Relaxed point defects in ZnGaON (Pca21)

Each is one defect in a periodic cell, named by the atoms that it adds and removes. Nearby atoms may have rearranged, and its site needn't be the most stable one. Unless it was free, the lattice is the bulk crystal's, which may come from another functional.

Zn in place of one N atom (Ga16N15O16Zn17, charge -1, atomic moments summing to 1.4 μB), loosely relaxed in r2SCAN+rVV10:
64
Lattice="-5.5465 -6.3925 5.193 5.5465 -6.3925 5.193 -5.5465 6.3925 5.193" pbc="T T T"
Zn -0.451 -0.865 2.636
N -3.244 -2.461 4.411
N -0.493 -3.946 4.527
O 2.397 -5.563 4.614
O -3.182 -5.543 4.646
O -0.411 -0.88 4.639
O -3.191 0.797 4.651
Ga -5.117 -2.374 4.909
Zn -5.111 -5.497 5.221
Zn 0.516 -5.478 5.217
Ga 3.302 -3.954 5.194
Ga -2.29 -3.924 5.204
Ga 0.507 -2.456 5.23
Zn -2.355 -0.911 5.235
Zn -5.128 0.753 5.219
Ga -2.319 2.41 5.219
Ga -5.051 3.922 5.207
N -2.205 -3.986 7.122
N 3.261 -4.018 7.112
N 0.528 -2.468 7.135
Zn -5.171 -2.045 7.11
N -2.331 2.421 7.117
N -5.04 3.986 7.116
O -2.435 -7.245 7.213
O 3.202 -7.236 7.22
O -5.131 -5.602 7.228
O 0.469 -5.531 7.195
O -2.212 -0.829 7.241
O -5.148 0.941 7.243
Zn -0.464 -7.239 7.544
Ga 2.296 -8.856 7.704
Ga -3.269 -8.852 7.826
Zn 2.336 -5.582 7.841
Zn -3.213 -5.526 7.808
Ga -0.431 -3.978 7.821
Zn -0.34 -0.863 7.832
Zn -3.223 0.788 7.787
Ga -6.029 2.527 7.815
Ga -6.055 -4.035 7.874
Ga -3.087 -2.455 7.903
Zn -6.329 -0.413 8.109
O -0.483 -7.134 9.497
N -0.509 -10.392 9.597
N -3.26 -8.843 9.736
N -0.461 -3.988 9.731
N -8.817 -2.473 9.698
O -3.169 -5.573 9.817
N -6.068 -4.034 9.791
N -3.18 -2.458 9.816
O -0.357 -0.842 9.838
O -6.008 -0.78 10.041
Ga -5.047 -2.467 10.294
Zn -2.248 -7.269 10.389
Zn -5.072 -5.598 10.392
Ga -2.24 -4.007 10.419
Zn -7.976 -0.88 10.434
Zn -2.276 -0.834 10.409
N -5.041 -2.48 12.234
N -2.248 -3.996 12.319
O -2.52 -7.178 12.406
O -5.141 -5.561 12.386
Ga -6.066 -3.969 12.892
Ga -3.224 -8.871 12.978
Zn -3.301 -5.473 13.026

Zn in place of one N atom (Ga16N15O16Zn17, charge -3), loosely relaxed in r2SCAN+rVV10:
64
Lattice="-5.5465 -6.3925 5.193 5.5465 -6.3925 5.193 -5.5465 6.3925 5.193" pbc="T T T"
N 0.496 -2.371 1.932
Zn -0.471 -0.841 2.655
N -3.248 -2.478 4.387
N -0.499 -3.919 4.546
O 2.399 -5.573 4.61
O -3.197 -5.536 4.667
O -0.415 -0.881 4.653
O -3.203 0.781 4.652
Ga -5.112 -2.406 4.97
Zn -5.128 -5.489 5.246
Zn 0.513 -5.473 5.194
Ga 3.291 -3.963 5.195
Ga -2.293 -3.917 5.227
Ga -2.311 2.386 5.216
Ga -5.054 3.893 5.221
Ga 0.51 -2.446 5.257
Zn -2.391 -0.933 5.28
Zn -5.149 0.663 5.292
N 3.23 -4.057 7.104
N -2.173 -4.002 7.134
Zn -5.12 -1.953 7.143
N -2.349 2.412 7.119
O -2.464 -7.244 7.214
O 3.192 -7.245 7.201
O -5.144 -5.613 7.232
O 0.474 -5.548 7.189
N 0.541 -2.502 7.158
O -2.046 -0.766 7.239
O -5.139 1.051 7.27
Zn -0.471 -7.259 7.491
Ga 2.272 -8.857 7.683
Ga -3.279 -8.856 7.828
Zn -3.233 -5.506 7.8
Ga -0.418 -4.007 7.838
Ga -6.036 -3.932 7.793
Ga -3.062 -2.385 7.832
Zn -0.225 -0.848 7.847
Zn -3.247 0.721 7.765
Ga -6.041 2.568 7.836
Zn 2.326 -5.597 7.854
Zn -6.345 -0.449 8.077
O -0.482 -7.186 9.452
N -0.522 -10.402 9.584
N -3.265 -8.843 9.738
N -0.444 -4.033 9.749
N -8.824 -2.493 9.708
O -3.166 -5.587 9.81
N -6.078 -4.047 9.755
N -3.159 -2.477 9.787
O -0.338 -0.854 9.852
Ga -5.056 -2.451 10.207
O -6.035 -0.752 10.156
Zn -2.214 -7.281 10.43
Zn -5.075 -5.584 10.384
Ga -2.239 -4.017 10.407
Zn -7.983 -0.889 10.424
Zn -2.279 -0.85 10.382
N -5.044 -2.502 12.184
N -2.244 -3.977 12.31
O -2.677 -7.155 12.385
O -5.112 -5.52 12.381
Ga -6.078 -3.96 12.879
Ga -3.197 -8.884 12.979
Zn -3.281 -5.439 13.052

Zn in place of one N atom (Ga16N15O16Zn17, charge +2, atomic moments summing to 0.7 μB), loosely relaxed in r2SCAN+rVV10:
64
Lattice="-5.5465 -6.3925 5.193 5.5465 -6.3925 5.193 -5.5465 6.3925 5.193" pbc="T T T"
Zn -0.417 -0.842 2.571
N -0.474 -4.078 4.461
N -3.219 -2.479 4.476
O 2.433 -5.571 4.616
O -0.4 -0.925 4.584
O -3.167 0.8 4.634
Ga -5.048 -2.443 4.954
Zn -5.09 0.832 5.129
Zn -5.042 -5.585 5.15
Ga -2.266 -3.967 5.187
Ga 3.331 -3.976 5.192
Ga 0.512 -2.506 5.182
Zn -2.312 -0.891 5.19
Ga -2.295 2.405 5.202
Ga -5.047 3.927 5.164
Zn 0.616 -5.517 5.331
N -2.283 -3.963 7.098
N 3.354 -3.951 7.108
N 0.535 -2.463 7.095
Zn -5.607 -1.45 7.094
N -2.297 2.392 7.112
N -4.999 3.973 7.083
O 3.215 -7.25 7.202
O -5.091 -5.529 7.18
O -7.715 -0.878 7.242
O -2.414 -0.91 7.211
O -5.201 0.671 7.249
O -2.373 -7.257 7.287
O 0.477 -5.516 7.279
Zn -0.41 -7.241 7.668
Ga -5.99 2.521 7.72
Ga -3.236 -8.88 7.827
Ga 2.324 -8.854 7.754
Zn -3.189 -5.552 7.824
Zn 2.411 -5.55 7.819
Ga -0.475 -3.941 7.807
Ga -3.284 -2.496 7.84
Zn -0.48 -0.922 7.774
Zn -3.225 0.803 7.796
Ga -5.989 -3.989 7.854
Zn -6.675 0.245 8.631
N -0.448 -10.412 9.664
N -3.244 -8.88 9.731
O -0.429 -7.199 9.677
N -6.039 -3.992 9.745
N -0.499 -3.967 9.716
N -8.812 -2.486 9.684
N -3.263 -2.457 9.74
O -8.6 0.765 9.713
O -3.189 -5.576 9.836
O -0.374 -0.863 9.786
O -5.964 -0.823 10.067
Zn -2.312 -7.265 10.326
Zn -5.123 -5.618 10.343
Ga -2.278 -3.979 10.38
Ga -5.051 -2.481 10.404
Zn -2.284 -0.878 10.379
Zn -7.961 -0.982 10.546
N -2.243 -4.006 12.297
N -5.023 -2.492 12.315
O -5.199 -5.624 12.359
Zn -3.357 -5.521 12.839
Ga -6.046 -3.993 12.941
Ga -3.213 -8.854 12.972

Zn in place of one N atom (Ga16N15O16Zn17, charge +4, atomic moments summing to 0.6 μB), loosely relaxed in r2SCAN+rVV10:
64
Lattice="-5.5465 -6.3925 5.193 5.5465 -6.3925 5.193 -5.5465 6.3925 5.193" pbc="T T T"
Zn -0.403 -0.856 2.564
N -0.481 -4.092 4.465
N -3.171 -2.456 4.468
O 2.427 -5.564 4.617
O -0.399 -0.913 4.57
O -3.161 0.806 4.617
Zn -5.06 0.86 5.13
Zn -5.042 -5.614 5.159
Ga -2.264 -3.97 5.189
Ga 3.311 -3.969 5.181
Ga 0.498 -2.5 5.168
Zn -2.294 -0.862 5.191
Ga -2.311 2.421 5.185
Ga -5.066 3.917 5.166
Zn 0.639 -5.476 5.353
Zn -5.712 -1.319 6.939
N -2.281 -3.964 7.098
N 3.332 -3.928 7.095
N 0.53 -2.468 7.079
N -2.307 2.394 7.09
N -5 3.961 7.081
O 3.23 -7.224 7.168
O -5.087 -5.526 7.185
O -2.395 -0.866 7.205
N 0.534 -8.899 7.253
O -2.375 -7.249 7.318
O 0.475 -5.531 7.319
O -7.729 -0.859 7.293
O -5.198 0.676 7.287
Zn -0.442 -7.218 7.451
Ga 2.42 -8.837 7.723
Ga -5.983 2.503 7.72
Ga -3.244 -8.886 7.825
Zn 2.409 -5.553 7.816
Zn -3.193 -5.541 7.83
Ga -0.461 -3.936 7.809
Ga -3.136 -2.456 7.849
Zn -0.444 -0.917 7.768
Zn -3.241 0.825 7.807
Ga -6.073 -4.089 7.87
Zn -6.637 0.219 8.722
N -0.476 -10.467 9.652
N -3.25 -8.878 9.725
Ga 0.533 -8.919 9.689
N -6.029 -3.961 9.745
N -0.509 -3.987 9.711
N -8.832 -2.483 9.687
N -3.295 -2.445 9.729
O -8.613 0.779 9.722
O -3.185 -5.577 9.831
O -0.382 -0.877 9.772
O -0.351 -7.35 10.174
O -5.982 -0.82 10.222
Zn -5.118 -5.617 10.323
Zn -2.381 -7.264 10.352
Ga -2.284 -3.987 10.364
Zn -2.278 -0.859 10.354
Ga -5.055 -2.474 10.459
Zn -8.042 -0.968 10.559
O -5.167 -5.632 12.329
N -2.232 -3.995 12.272
Zn -3.324 -5.512 12.845
Ga -6.085 -4.085 12.911
Ga -3.235 -8.834 12.983

Zn in place of one N atom (Ga16N15O16Zn17, charge -2, atomic moments summing to 0.7 μB), loosely relaxed in r2SCAN+rVV10:
64
Lattice="-5.5465 -6.3925 5.193 5.5465 -6.3925 5.193 -5.5465 6.3925 5.193" pbc="T T T"
Zn -0.462 -0.863 2.646
N -3.218 -2.466 4.393
N -0.483 -3.928 4.525
O 2.421 -5.554 4.612
O -3.194 -5.537 4.651
O -0.406 -0.872 4.651
O -3.192 0.793 4.651
Ga -5.076 -2.369 4.94
Zn -5.121 -5.494 5.231
Zn 0.531 -5.464 5.2
Ga -2.275 -3.933 5.204
Ga 3.317 -3.943 5.201
Ga 0.515 -2.449 5.243
Zn -2.357 -0.914 5.244
Ga -2.313 2.403 5.22
Ga -5.056 3.91 5.212
Zn -5.145 0.718 5.257
N -2.169 -4.044 7.113
N 3.287 -4.004 7.118
N 0.528 -2.487 7.146
Zn -5.199 -1.976 7.128
N -2.332 2.415 7.122
N -5.045 3.999 7.12
O -2.446 -7.262 7.216
O 3.204 -7.232 7.189
O -5.137 -5.618 7.23
O 0.513 -5.529 7.194
O -2.216 -0.862 7.244
O -5.129 0.993 7.251
Zn -0.457 -7.231 7.503
Ga 2.298 -8.846 7.689
Ga -3.275 -8.861 7.831
Zn 2.368 -5.571 7.843
Zn -3.221 -5.548 7.805
Ga -0.412 -4.002 7.827
Ga -3.133 -2.534 7.84
Zn -0.34 -0.875 7.826
Zn -3.23 0.763 7.778
Ga -6.032 2.533 7.814
Ga -6.005 -3.994 7.866
Zn -6.381 -0.462 8.113
O -0.47 -7.153 9.463
N -0.493 -10.374 9.605
N -3.253 -8.839 9.741
N -0.461 -4.003 9.736
N -8.822 -2.483 9.707
O -3.166 -5.583 9.811
N -6.065 -4.037 9.79
N -3.192 -2.47 9.776
O -0.351 -0.847 9.836
O -6.025 -0.74 10.164
Ga -5.065 -2.438 10.266
Zn -2.211 -7.272 10.424
Zn -5.061 -5.588 10.405
Ga -2.25 -4.009 10.405
Zn -7.983 -0.88 10.431
Zn -2.283 -0.852 10.368
N -5.03 -2.487 12.22
N -2.25 -3.983 12.306
O -2.669 -7.138 12.383
O -5.174 -5.551 12.398
Ga -6.07 -3.95 12.898
Ga -3.212 -8.856 12.981
Zn -3.325 -5.436 13.034

Zn in place of one Ga atom (Ga15N16O16Zn17, charge -1), relaxed in r2SCAN+rVV10:
64
Lattice="-5.5465 -6.3925 5.193 5.5465 -6.3925 5.193 -5.5465 6.3925 5.193" pbc="T T T"
Zn -0.451 -0.848 2.606
N -0.488 -3.964 4.519
N -3.212 -2.43 4.488
O -3.173 -5.55 4.625
O 2.345 -5.558 4.624
O -0.399 -0.838 4.625
O -3.18 0.85 4.624
Zn -5.1 -5.518 5.197
Zn 0.438 -5.547 5.207
Ga -2.288 -3.923 5.188
Ga 3.27 -3.948 5.19
Zn -5.059 -2.457 5.2
Ga 0.484 -2.449 5.197
Zn -2.342 -0.859 5.201
Zn -5.11 0.846 5.192
Ga -2.286 2.451 5.196
Ga -5.054 3.947 5.199
N -2.269 -3.951 7.111
N 3.27 -3.956 7.112
N 0.499 -2.434 7.113
N -2.284 2.442 7.105
N -5.05 3.961 7.115
O -2.371 -7.234 7.215
O 3.185 -7.225 7.203
O -5.137 -5.552 7.223
O 0.412 -5.545 7.221
N -5.049 -2.429 7.177
O -2.357 -0.836 7.228
O -5.137 0.853 7.22
Ga -3.261 -8.838 7.797
Ga 2.288 -8.839 7.798
Zn -0.435 -7.256 7.817
Zn -3.214 -5.532 7.79
Zn 2.332 -5.538 7.797
Ga -6.026 -3.928 7.79
Ga -0.487 -3.942 7.794
Ga -3.272 -2.446 7.794
Zn -5.988 -0.853 7.781
Zn -0.439 -0.846 7.8
Zn -3.217 0.858 7.799
Ga -6.036 2.451 7.798
N -0.537 -10.408 9.68
N -3.279 -8.829 9.712
N -6.051 -3.96 9.713
N -0.492 -3.942 9.708
N -8.817 -2.434 9.705
N -3.261 -2.435 9.717
O -0.462 -7.154 9.782
O -3.189 -5.538 9.81
O -5.961 -0.842 9.823
O -0.397 -0.847 9.818
Zn -2.317 -7.246 10.38
Zn -5.102 -5.535 10.388
Ga -2.279 -3.943 10.388
Ga -5.056 -2.45 10.381
Zn -7.874 -0.852 10.393
Zn -2.321 -0.846 10.381
N -2.269 -3.96 12.298
N -5.046 -2.44 12.295
O -2.374 -7.229 12.412
O -5.132 -5.553 12.4
Ga -3.257 -8.839 12.981
Zn -3.218 -5.532 12.991
Ga -6.037 -3.945 12.992

Ga in place of one O atom (Ga17N16O15Zn16, charge +1), loosely relaxed in r2SCAN+rVV10:
64
Lattice="-5.5465 -6.3925 5.193 5.5465 -6.3925 5.193 -5.5465 6.3925 5.193" pbc="T T T"
N 0.46 -2.188 1.943
Zn -0.787 -0.707 2.958
N -0.458 -3.887 4.517
N -3.3 -2.447 4.536
O 2.33 -5.542 4.65
O -3.221 0.856 4.625
O -0.47 -0.833 4.865
Zn 0.403 -5.526 5.18
Ga 3.249 -3.964 5.224
Ga -2.25 -3.922 5.171
Ga -5.08 -2.502 5.239
Zn -5.123 0.867 5.238
Ga -2.329 2.456 5.202
Ga -5.076 3.979 5.166
Ga 0.518 -2.437 5.257
Zn -2.462 -0.839 5.269
Ga -4.732 -6.403 6.621
N 3.246 -3.961 7.132
N -2.225 -3.912 7.1
N -2.362 2.443 7.113
O 3.047 -7.241 7.235
O 0.368 -5.533 7.209
N -5.088 -2.572 7.151
N 0.539 -2.416 7.156
O -5.179 0.898 7.248
O -2.267 -7.256 7.298
O -2.45 -0.836 7.255
Zn -0.526 -0.885 7.712
Ga 2.227 -8.865 7.817
Ga -3.268 -8.82 7.831
Zn -0.346 -7.249 7.849
Zn 2.264 -5.511 7.796
Ga -0.436 -3.908 7.808
Ga -3.3 -2.472 7.806
Zn -5.955 -0.898 7.798
Zn -3.264 0.867 7.846
Ga -6.03 2.547 7.811
Ga -6.071 -4.153 7.858
Zn -2.85 -5.502 7.954
O -8.498 0.9 9.564
N -0.542 -10.332 9.665
N -3.271 -8.83 9.729
N -0.493 -3.94 9.723
N -8.823 -2.405 9.736
N -3.302 -2.426 9.707
N -6.07 -3.967 9.786
O -5.968 -0.834 9.809
O -0.49 -0.837 9.773
O -0.369 -7.244 9.86
O -3.161 -5.538 9.883
Zn -2.284 -7.283 10.381
Ga -2.274 -3.868 10.395
Ga -5.089 -2.432 10.379
Zn -7.892 -0.795 10.403
Zn -2.384 -0.84 10.409
Zn -5.097 -5.515 10.468
N -2.234 -3.861 12.279
N -5.069 -2.444 12.289
O -2.308 -7.269 12.372
O -5.124 -5.532 12.543
Zn -3.056 -5.535 12.786
Ga -6.12 -3.879 12.938
Ga -3.22 -8.822 13.017
Zn -4.939 -5.497 14.847

Ga in place of one O atom (Ga17N16O15Zn16, charge +3), loosely relaxed in r2SCAN+rVV10:
64
Lattice="-5.5465 -6.3925 5.193 5.5465 -6.3925 5.193 -5.5465 6.3925 5.193" pbc="T T T"
Zn -0.451 -0.822 2.572
N -0.531 -3.956 4.541
N -3.318 -2.426 4.543
O 2.331 -5.547 4.594
O -0.442 -0.82 4.573
O -3.232 0.841 4.606
O -3.317 -5.573 4.874
Ga 0.456 -2.423 5.145
Zn 0.428 -5.543 5.17
Ga -2.307 -3.916 5.164
Ga 3.194 -3.946 5.168
Ga -5.11 -2.427 5.183
Zn -2.365 -0.832 5.177
Zn -5.11 0.849 5.227
Ga -2.335 2.428 5.182
Ga -5.115 3.9 5.176
Ga -3.868 -5.561 6.887
N -2.388 -4.087 7.147
N 3.243 -3.969 7.084
N -5.074 -2.439 7.098
N 0.49 -2.411 7.06
N -2.32 2.471 7.087
N -5.081 3.976 7.089
O 3.19 -7.208 7.22
O -2.494 -7.073 7.23
O 0.364 -5.536 7.206
O -2.419 -0.877 7.192
O -5.159 0.858 7.22
Zn -0.323 -7.29 7.731
Ga -0.454 -3.875 7.72
Zn -0.525 -0.882 7.717
Ga -3.293 -8.81 7.776
Ga 2.288 -8.805 7.829
Zn 2.302 -5.535 7.793
Ga -6.102 -3.88 7.803
Ga -3.297 -2.46 7.811
Zn -5.969 -0.834 7.814
Zn -3.224 0.855 7.771
Ga -6.029 2.457 7.823
Zn -2.015 -5.611 8.58
N -0.574 -10.282 9.666
N -3.311 -8.821 9.682
N -6.082 -3.972 9.699
N -0.607 -4.03 9.656
N -8.883 -2.469 9.703
N -3.31 -2.431 9.71
O -0.502 -7.201 9.758
O -0.496 -0.929 9.754
O -5.983 -0.847 9.828
Zn 0.235 -11.975 9.896
O -3.177 -5.561 10.102
Zn -7.873 -0.917 10.286
Zn -5.15 -5.545 10.397
Ga -5.088 -2.459 10.367
Zn -2.405 -0.835 10.395
Ga -2.337 -3.84 10.518
Zn -2.378 -7.363 10.55
N -5.025 -2.463 12.273
N -2.278 -3.924 12.399
O -2.371 -7.246 12.523
O -5.186 -5.548 12.47
Zn -3.246 -5.539 12.834
Ga -6.092 -3.897 12.939
Ga -3.287 -8.861 12.997

Ga in place of one O atom (Ga17N16O15Zn16, charge +5), loosely relaxed in r2SCAN+rVV10:
64
Lattice="-5.5465 -6.3925 5.193 5.5465 -6.3925 5.193 -5.5465 6.3925 5.193" pbc="T T T"
N 0.524 -2.41 1.983
O -2.324 -0.734 2.364
Zn -0.5 -1.177 2.975
N -0.44 -3.971 4.525
N -3.255 -2.473 4.544
Zn -4.927 -5.457 4.679
O 2.501 -5.604 4.76
O -3.225 0.871 4.842
O -0.42 -0.821 4.86
Ga 3.272 -3.771 5.072
Zn 0.469 -5.553 5.244
Ga -2.234 -3.982 5.16
Ga 0.524 -2.509 5.235
Ga -5.057 -2.405 5.158
Zn -2.417 -0.862 5.213
Zn -5.207 0.905 5.237
Ga -2.31 2.487 5.28
Ga -5.082 4.007 5.28
Ga 3.739 -6.02 6.194
N 3.349 -4.24 7.035
N -2.271 -4.022 7.065
N 0.518 -2.48 7.134
N -5.104 -2.424 7.065
O -2.323 -7.256 7.19
O -5.134 0.843 7.235
N -2.257 2.471 7.175
O 0.388 -5.516 7.25
O -2.369 -0.889 7.346
Zn -0.384 -0.804 7.333
Zn -3.246 0.897 7.636
Ga -3.355 -2.633 7.7
Ga 2.293 -8.871 7.822
Ga -3.234 -8.797 7.806
Zn -0.403 -7.245 7.793
Ga -0.511 -3.923 7.829
Zn -5.954 -0.809 7.845
Ga -6.005 2.422 7.815
Zn -2.867 -5.605 7.935
Ga -6.163 -3.669 7.912
Zn 2.089 -5.457 8.136
Zn -2.272 -1.024 9.393
N -3.338 -2.555 9.615
N -0.492 -10.314 9.69
N -3.285 -8.732 9.714
N -6.08 -3.921 9.74
N -0.509 -3.857 9.732
N -8.846 -2.426 9.742
O -8.619 0.804 9.728
O -0.393 -7.199 9.8
O -3.157 -5.547 9.848
O -5.913 -0.825 9.827
O -0.538 -0.613 10.278
Zn -2.273 -7.219 10.428
Zn -5.052 -5.462 10.363
Ga -2.281 -3.908 10.422
Ga -5.037 -2.401 10.415
Zn -7.818 -0.867 10.384
N -2.231 -3.922 12.314
N -5 -2.407 12.306
O -2.319 -7.329 12.422
O -5.076 -5.499 12.451
Zn -3.086 -5.568 12.888
Ga -6.01 -3.883 12.948
Ga -3.315 -8.792 13.052

Ga in place of one O atom (Ga17N16O15Zn16, charge -1), loosely relaxed in r2SCAN+rVV10:
64
Lattice="-5.5465 -6.3925 5.193 5.5465 -6.3925 5.193 -5.5465 6.3925 5.193" pbc="T T T"
N 0.448 -2.267 1.955
Zn -0.817 -0.93 2.859
N -0.459 -3.925 4.53
N -3.29 -2.467 4.543
O 2.335 -5.531 4.643
O -3.216 0.869 4.61
O -0.508 -0.871 4.8
Zn -5.107 -5.564 4.856
Zn 0.421 -5.539 5.22
Ga -2.262 -3.967 5.196
Ga 3.244 -3.929 5.19
Ga -5.078 -2.537 5.225
Ga 0.515 -2.441 5.232
Zn -2.465 -0.838 5.25
Zn -5.122 0.882 5.226
Ga -2.35 2.488 5.213
Ga -5.085 4.07 5.197
Ga -4.791 -5.975 7.047
N -2.17 -3.928 7.119
N 3.181 -3.89 7.099
N -5.087 -2.574 7.139
N 0.534 -2.386 7.123
N -2.381 2.45 7.115
O -2.072 -7.351 7.212
O 2.986 -7.262 7.203
O 0.402 -5.518 7.24
O -2.488 -0.853 7.229
O -5.167 0.856 7.238
Zn -0.522 -0.826 7.628
Ga 2.231 -8.911 7.827
Ga -3.251 -8.733 7.795
Zn 2.315 -5.497 7.78
Ga -6.158 -4.111 7.839
Ga -0.413 -3.875 7.827
Ga -3.286 -2.526 7.801
Zn -5.955 -0.911 7.804
Zn -3.254 0.863 7.833
Ga -6.007 2.488 7.822
Zn -0.248 -7.277 7.856
Zn -2.813 -5.6 7.995
N -0.56 -10.322 9.608
O -0.541 -0.896 9.61
O -8.594 0.892 9.591
N -3.275 -8.795 9.703
N -0.454 -3.902 9.742
N -8.836 -2.366 9.74
N -3.297 -2.443 9.704
N -6.11 -3.928 9.767
O -5.939 -0.828 9.803
O -0.335 -7.252 9.869
O -3.03 -5.529 10.028
Zn -5.044 -5.536 10.211
Zn -2.262 -7.29 10.416
Ga -2.234 -3.855 10.428
Ga -5.082 -2.445 10.377
Zn -7.898 -0.757 10.424
Zn -2.362 -0.836 10.373
O -5.16 -5.526 12.349
N -2.214 -3.885 12.318
N -5.034 -2.495 12.279
O -2.306 -7.238 12.41
Zn -3.192 -5.521 12.809
Ga -6.107 -3.933 12.896
Ga -3.256 -8.77 13.024

Ga in place of one O atom (Ga17N16O15Zn16, charge -3), loosely relaxed in r2SCAN+rVV10:
64
Lattice="-5.5465 -6.3925 5.193 5.5465 -6.3925 5.193 -5.5465 6.3925 5.193" pbc="T T T"
Zn -0.684 -1.102 2.747
N -0.478 -3.996 4.552
N -3.295 -2.476 4.55
O -3.204 0.881 4.625
O 2.36 -5.538 4.656
O -0.535 -0.965 4.844
Zn -5.1 -5.55 4.955
Ga -2.283 -3.978 5.217
Ga 3.272 -3.925 5.203
Ga -5.08 -2.485 5.231
Ga 0.504 -2.489 5.229
Zn -2.448 -0.842 5.233
Zn -5.115 0.885 5.229
Ga -2.328 2.507 5.219
Ga -5.093 4.041 5.236
Zn 0.459 -5.554 5.28
N -2.152 -3.871 7.124
N 3.224 -3.84 7.107
N 0.549 -2.418 7.121
N -5.054 -2.302 7.121
N -2.353 2.443 7.121
N -5.069 3.802 7.134
O 2.959 -7.316 7.21
Ga -4.994 -5.825 7.18
O -2.444 -0.819 7.23
O -5.148 0.794 7.234
O -2.118 -7.336 7.251
O 0.476 -5.512 7.285
Zn -0.484 -0.83 7.592
Ga 2.231 -8.93 7.84
Ga -3.288 -8.764 7.793
Zn -0.27 -7.259 7.837
Zn 2.474 -5.51 7.792
Ga -6.03 -3.891 7.767
Ga -0.404 -3.886 7.837
Ga -3.281 -2.466 7.8
Zn -3.246 0.868 7.834
Ga -6.034 2.362 7.839
Zn -2.913 -5.542 7.914
Zn -6.032 -0.832 7.885
N -0.538 -10.299 9.609
O -0.491 -0.903 9.591
O -8.625 0.887 9.592
N -3.279 -8.816 9.708
N -6.116 -3.859 9.748
N -0.472 -3.917 9.735
N -8.846 -2.364 9.747
N -3.284 -2.42 9.714
O -0.359 -7.227 9.837
Zn -5.102 -5.593 9.823
O -5.968 -0.812 9.875
O -3.035 -5.53 9.992
Zn -2.289 -7.278 10.395
Ga -2.25 -3.874 10.424
Ga -5.069 -2.437 10.404
Zn -2.286 -0.838 10.416
Zn -7.965 -0.747 10.481
O -5.187 -5.525 12.298
N -2.244 -3.933 12.322
N -5.04 -2.489 12.3
O -2.348 -7.218 12.406
Zn -3.285 -5.526 12.789
Ga -6.091 -3.954 12.892
Ga -3.26 -8.771 13.035

Ga in place of one O atom (Ga17N16O15Zn16, charge +2, atomic moments summing to 0.7 μB), loosely relaxed in r2SCAN+rVV10:
64
Lattice="-5.5465 -6.3925 5.193 5.5465 -6.3925 5.193 -5.5465 6.3925 5.193" pbc="T T T"
N 0.471 -2.223 1.929
Zn -0.836 -0.991 2.996
N -0.468 -3.895 4.514
N -3.287 -2.433 4.524
O 2.346 -5.537 4.649
O -3.205 0.85 4.62
O -0.454 -0.834 4.853
Ga -5.062 3.937 5.149
Zn 0.421 -5.522 5.184
Ga 3.256 -3.955 5.213
Ga -2.258 -3.918 5.178
Ga -5.073 -2.459 5.21
Zn -5.113 0.859 5.216
Ga -2.315 2.444 5.194
Ga 0.524 -2.451 5.266
Zn -2.452 -0.835 5.292
Ga -4.816 -6.481 6.682
N 3.27 -3.971 7.124
N -2.238 -3.915 7.1
N -5.054 -2.494 7.124
N -2.35 2.447 7.103
O -2.364 -7.216 7.248
O 3.068 -7.241 7.223
O 0.378 -5.534 7.206
N 0.538 -2.428 7.163
O -5.155 0.897 7.229
O -2.411 -0.823 7.271
Zn -0.493 -0.875 7.724
Ga 2.206 -8.862 7.804
Ga -3.259 -8.831 7.835
Zn -0.406 -7.228 7.816
Zn 2.274 -5.516 7.798
Ga -6.062 -3.974 7.84
Ga -0.449 -3.923 7.806
Ga -3.272 -2.45 7.807
Zn -5.95 -0.854 7.789
Zn -3.246 0.872 7.845
Ga -6.032 2.499 7.806
Zn -2.912 -5.471 7.976
Zn 0.567 -11.855 9.683
N -0.538 -10.297 9.661
N -3.27 -8.826 9.73
N -0.503 -3.952 9.72
N -8.812 -2.417 9.731
N -3.284 -2.426 9.708
O -8.571 0.876 9.656
O -0.389 -7.229 9.827
N -6.051 -3.968 9.751
O -5.951 -0.827 9.796
O -0.433 -0.818 9.834
O -3.168 -5.539 9.897
Zn -2.291 -7.275 10.395
Ga -2.277 -3.881 10.409
Ga -5.07 -2.424 10.371
Zn -7.85 -0.828 10.372
Zn -2.37 -0.834 10.393
Zn -5.094 -5.516 10.464
N -2.249 -3.879 12.3
N -5.089 -2.419 12.279
O -2.313 -7.263 12.391
O -5.124 -5.522 12.535
Zn -3.081 -5.542 12.836
Ga -6.115 -3.871 12.931
Ga -3.22 -8.827 13.012

Ga in place of one O atom (Ga17N16O15Zn16, charge +4, atomic moments summing to 0.7 μB), loosely relaxed in r2SCAN+rVV10:
64
Lattice="-5.5465 -6.3925 5.193 5.5465 -6.3925 5.193 -5.5465 6.3925 5.193" pbc="T T T"
O -2.335 -0.732 2.219
Zn -0.448 -1.045 2.883
O -3.072 -5.578 4.548
N -0.426 -3.965 4.528
N -3.247 -2.455 4.532
O 2.566 -5.581 4.844
Zn -4.917 -5.449 4.785
O -0.427 -0.817 4.788
O -3.224 0.845 4.784
Ga 3.242 -3.748 5.117
Zn 0.495 -5.544 5.246
Ga -2.225 -3.968 5.155
Ga 0.495 -2.46 5.246
Ga -5.044 -2.408 5.168
Zn -5.185 0.883 5.234
Ga -5.079 3.987 5.229
Zn -2.377 -0.863 5.251
Ga -2.325 2.463 5.254
Ga 4.05 -5.911 6.232
N 3.26 -4.088 7.079
N -2.274 -4.013 7.063
N 0.506 -2.46 7.145
N -5.098 -2.445 7.076
N -5.039 3.993 7.136
O -2.338 -7.248 7.189
O 0.371 -5.533 7.245
O -5.133 0.844 7.245
N -2.267 2.467 7.161
O -2.383 -0.883 7.372
Zn -0.389 -0.825 7.629
Ga -3.337 -2.606 7.71
Zn -3.239 0.89 7.656
Ga -3.252 -8.798 7.789
Ga 2.304 -8.841 7.801
Zn -0.423 -7.251 7.803
Ga -0.506 -3.932 7.819
Zn -5.967 -0.829 7.831
Ga -6.005 2.444 7.813
Zn -2.939 -5.593 7.911
Ga -6.128 -3.766 7.892
Zn 2.125 -5.498 8.045
N -3.365 -2.597 9.625
Zn -2.424 -0.997 9.562
N -0.508 -10.313 9.711
N -3.306 -8.723 9.698
N -6.087 -3.954 9.745
N -0.51 -3.899 9.725
N -8.833 -2.431 9.734
O -0.402 -7.217 9.812
O -3.177 -5.553 9.841
O -5.897 -0.825 9.826
O -0.489 -0.721 9.951
Zn -2.289 -7.216 10.429
Zn -5.076 -5.495 10.417
Ga -2.278 -3.932 10.422
Ga -5.07 -2.435 10.419
Zn -7.814 -0.874 10.376
N -2.237 -3.924 12.318
N -5.014 -2.416 12.316
O -2.332 -7.305 12.423
O -5.095 -5.516 12.471
Zn -3.111 -5.562 12.897
Ga -3.286 -8.831 13.032
Ga -6.02 -3.902 12.962
